Relaxed structures: CuCdGaS3

The Cu and Cd atoms of CuCdGaS3 were arranged in different patterns on the sites that they share. All patterns used one cell of 12 atoms with 4 of these sites, and the atoms and the lattice relaxed.

CuCdGaS3 (Cm), relaxed in HSE06:
{"group": "Cm", "cell": {"a": 12.923, "b": 3.866, "c": 5.578, "beta": 115.42}, "sites": [["Cd", "2a", 0.1691, 0.5, 0.6847], ["Cu", "2a", 0.0003, 0, 0.0022], ["Ga", "2a", 0.3423, 0, 0.3705], ["S", "2a", 0.1713, 0, 0.3951], ["S", "2a", 0.3486, 0.5, 0.133], ["S", "2a", 0.4934, 0, 0.7694]]}

CuCdGaS3 (Cm), relaxed in PBEsol:
{"group": "Cm", "cell": {"a": 12.762, "b": 3.829, "c": 5.497, "beta": 115.35}, "sites": [["Cd", "2a", 0.1691, 0.5, 0.6859], ["Cu", "2a", 0.0003, 0, 0.0018], ["Ga", "2a", 0.3423, 0, 0.37], ["S", "2a", 0.1679, 0, 0.3894], ["S", "2a", 0.3513, 0.5, 0.1294], ["S", "2a", 0.494, 0, 0.7785]]}

CuCdGaS3 (Cm), relaxed in r2SCAN+D3(BJ):
{"group": "Cm", "cell": {"a": 12.792, "b": 3.825, "c": 5.52, "beta": 115.38}, "sites": [["Cd", "2a", 0.1691, 0.5, 0.6864], ["Cu", "2a", 0.0002, 0, 0.0022], ["Ga", "2a", 0.3424, 0, 0.37], ["S", "2a", 0.1693, 0, 0.3897], ["S", "2a", 0.3509, 0.5, 0.1321], ["S", "2a", 0.493, 0, 0.7747]]}

CuCdGaS3 (Cc), P1 order with 71% unlike pairs, relaxed in PBEsol:
{"group": "Cc", "cell": {"a": 6.713, "b": 11.523, "c": 6.687, "beta": 110.19}, "sites": [["Cd", "4a", 0.4166, 0.0835, 0.5104], ["Cu", "4a", 0.4002, 0.4149, 0.4999], ["Ga", "4a", 0.3999, 0.2571, 0.0137], ["S", "4a", 0.2613, 0.0963, 0.1127], ["S", "4a", 0.2722, 0.2626, 0.6376], ["S", "4a", 0.3098, 0.4226, 0.1409]]}

CuCdGaS3 (Cc), P1 order with 71% unlike pairs, relaxed in r2SCAN:
{"group": "Cc", "cell": {"a": 6.769, "b": 11.603, "c": 6.746, "beta": 110.61}, "sites": [["Cd", "4a", 0.409, 0.0835, 0.4887], ["Cu", "4a", 0.4251, 0.4147, 0.5007], ["Ga", "4a", 0.4253, 0.2571, 0.9862], ["S", "4a", 0.015, 0.0788, 0.3614], ["S", "4a", 0.0545, 0.2379, 0.8606], ["S", "4a", 0.0613, 0.4025, 0.3874]]}

CuCdGaS3 (Cc), P1 order with 71% unlike pairs, relaxed in r2SCAN+D3(BJ):
{"group": "Cc", "cell": {"a": 6.735, "b": 11.545, "c": 6.709, "beta": 110.65}, "sites": [["Cd", "4a", 0.4088, 0.0832, 0.4879], ["Cu", "4a", 0.4256, 0.4141, 0.5009], ["Ga", "4a", 0.4252, 0.2573, 0.9864], ["S", "4a", 0.0146, 0.0783, 0.3614], ["S", "4a", 0.0543, 0.238, 0.861], ["S", "4a", 0.0617, 0.4022, 0.3872]]}

CuCdGaS3 (Cm), P1 order with 57% unlike pairs, relaxed in PBEsol:
{"group": "Cm", "cell": {"a": 6.681, "b": 11.511, "c": 6.72, "beta": 110.04}, "sites": [["Cd", "4b", 0.1531, 0.328, 0.4892], ["Cu", "4b", 0.1626, 0.1615, 0.0191], ["Ga", "2a", 0.1425, 0, 0.5036], ["Ga", "2a", 0.1554, 0.5, 0.0223], ["S", "2a", 0.0161, 0.5, 0.6431], ["S", "2a", 0.0333, 0, 0.1354], ["S", "4b", 0.0234, 0.33, 0.0995], ["S", "4b", 0.0473, 0.156, 0.655]]}

CuCdGaS3 (Cm), P1 order with 57% unlike pairs, relaxed in r2SCAN:
{"group": "Cm", "cell": {"a": 6.741, "b": 11.603, "c": 6.776, "beta": 110.45}, "sites": [["Cd", "4b", 0.1737, 0.3279, 0.5104], ["Cu", "4b", 0.1614, 0.1612, 0.9803], ["Ga", "2a", 0.1696, 0.5, 0.9783], ["Ga", "2a", 0.1828, 0, 0.4956], ["S", "2a", 0.2937, 0, 0.8617], ["S", "2a", 0.3105, 0.5, 0.3563], ["S", "4b", 0.2783, 0.1549, 0.3477], ["S", "4b", 0.2987, 0.3317, 0.9005]]}

CuCdGaS3 (Cm), P1 order with 57% unlike pairs, relaxed in r2SCAN+D3(BJ):
{"group": "Cm", "cell": {"a": 6.702, "b": 11.542, "c": 6.741, "beta": 110.49}, "sites": [["Cd", "4b", 0.1506, 0.3277, 0.489], ["Cu", "4b", 0.164, 0.1609, 0.0204], ["Ga", "2a", 0.1421, 0, 0.5046], ["Ga", "2a", 0.1561, 0.5, 0.0215], ["S", "2a", 0.0148, 0.5, 0.6435], ["S", "2a", 0.032, 0, 0.1383], ["S", "4b", 0.0265, 0.3315, 0.0987], ["S", "4b", 0.0465, 0.1549, 0.653]]}
